Relaxed structures: LaCu2InGe

Films of LaCu2InGe with (100) faces were cut to different thicknesses. Each has the bulk's composition, and bare surfaces. Indices refer to the conventional cell of the ordered crystal (P4/nmm). The in-plane lattice was held at the bulk's, and all atoms relaxed.

LaCu2InGe (P4/nmm), relaxed in PBEsol (VASP):
{"group": "P4/nmm", "origin": 2, "cell": {"a": 4.253, "c": 10.519}, "sites": [["Cu", "2a", 0.25, 0.75, 0], ["Cu", "2c", 0.25, 0.25, 0.3469], ["Ge", "2c", 0.25, 0.25, 0.122], ["In", "2b", 0.25, 0.75, 0.5], ["La", "2c", 0.25, 0.25, 0.7745]]}

The (100) surface of LaCu2InGe (P4/nmm), 4.3 Å film, relaxed in r2SCAN (VASP):
10
Lattice="4.2936 0 0 0 10.6174 0 0 0 15.1266" pbc="T T F"
In 2.147 5.364 6.37
Cu 2.147 0.073 6.504
Ge 0 1.134 6.47
Cu 0 3.596 6.627
La 0 8.211 6.686
La 2.147 2.407 8.441
Cu 2.147 7.021 8.5
Cu 0 10.545 8.622
Ge 2.147 9.484 8.656
In 0 5.253 8.756

The (100) surface of LaCu2InGe (P4/nmm), 4.3 Å film, relaxed in PBEsol (VASP):
10
Lattice="4.2533 0 0 0 10.5189 0 0 0 15.1266" pbc="T T F"
Ge 0 1.072 6.425
In 2.127 5.256 6.395
Cu 2.127 0.022 6.456
Cu 0 3.515 6.674
La 0 8.206 6.717
La 2.127 2.313 8.409
Cu 2.127 7.004 8.453
In 0 5.263 8.731
Ge 2.127 9.447 8.702
Cu 0 10.497 8.671

The (100) surface of LaCu2InGe (P4/nmm), 6.4 Å film, relaxed in r2SCAN (VASP):
15
Lattice="4.2936 0 0 0 10.6174 0 0 0 17.2532" pbc="T T F"
In 2.147 5.32 6.412
Ge 0 1.155 6.468
Cu 0 3.582 6.641
La 0 8.31 6.565
Cu 2.147 0.105 6.656
La 2.147 2.442 8.627
In 0 5.421 8.627
Cu 2.147 6.941 8.627
Ge 2.147 9.274 8.627
Cu 0 10.574 8.627
Cu 2.147 0.105 10.597
Cu 0 3.582 10.612
La 0 8.31 10.688
Ge 0 1.155 10.785
In 2.147 5.32 10.841

The (100) surface of LaCu2InGe (P4/nmm), 6.4 Å film, relaxed in PBEsol (VASP):
15
Lattice="4.2533 0 0 0 10.5189 0 0 0 17.2532" pbc="T T F"
In 2.127 5.268 6.419
Ge 0 1.153 6.468
Cu 2.127 0.081 6.65
La 0 8.233 6.586
Cu 0 3.556 6.667
La 2.127 2.406 8.627
In 0 5.377 8.627
Cu 2.127 6.881 8.627
Ge 2.127 9.198 8.627
Cu 0 10.489 8.627
Cu 2.127 0.081 10.603
Cu 0 3.556 10.587
La 0 8.233 10.667
Ge 0 1.153 10.785
In 2.127 5.268 10.834

The (100) surface of LaCu2InGe (P4/nmm), 8.5 Å film, relaxed in r2SCAN (VASP):
20
Lattice="4.2936 0 0 0 10.6174 0 0 0 19.3798" pbc="T T F"
In 2.147 5.241 6.304
Ge 0 0.992 6.453
Cu 0 3.491 6.517
La 0 8.26 6.608
Cu 2.147 10.607 6.572
La 2.147 2.365 8.476
Cu 2.147 6.886 8.514
In 0 5.286 8.603
Ge 2.147 9.275 8.628
Cu 0 10.567 8.765
Cu 2.147 0.051 10.615
Ge 0 1.343 10.752
In 2.147 5.331 10.777
Cu 0 3.731 10.866
La 0 8.252 10.904
Cu 0 0.01 12.808
La 2.147 2.357 12.772
Cu 2.147 7.127 12.862
Ge 2.147 9.625 12.927
In 0 5.376 13.076

The (100) surface of LaCu2InGe (P4/nmm), 8.5 Å film, relaxed in PBEsol (VASP):
20
Lattice="4.2533 0 0 0 10.5189 0 0 0 19.3798" pbc="T T F"
In 2.127 5.2 6.322
Ge 0 0.994 6.461
Cu 0 3.456 6.549
La 0 8.169 6.643
Cu 2.127 10.476 6.617
La 2.127 2.342 8.493
Cu 2.127 6.816 8.53
In 0 5.23 8.608
Ge 2.127 9.174 8.669
Cu 0 10.465 8.746
Cu 2.127 0.053 10.634
Ge 0 1.344 10.711
Cu 0 3.703 10.849
In 2.127 5.289 10.772
La 0 8.177 10.887
La 2.127 2.35 12.736
Cu 0 0.043 12.763
Cu 2.127 7.063 12.831
Ge 2.127 9.525 12.919
In 0 5.319 13.058
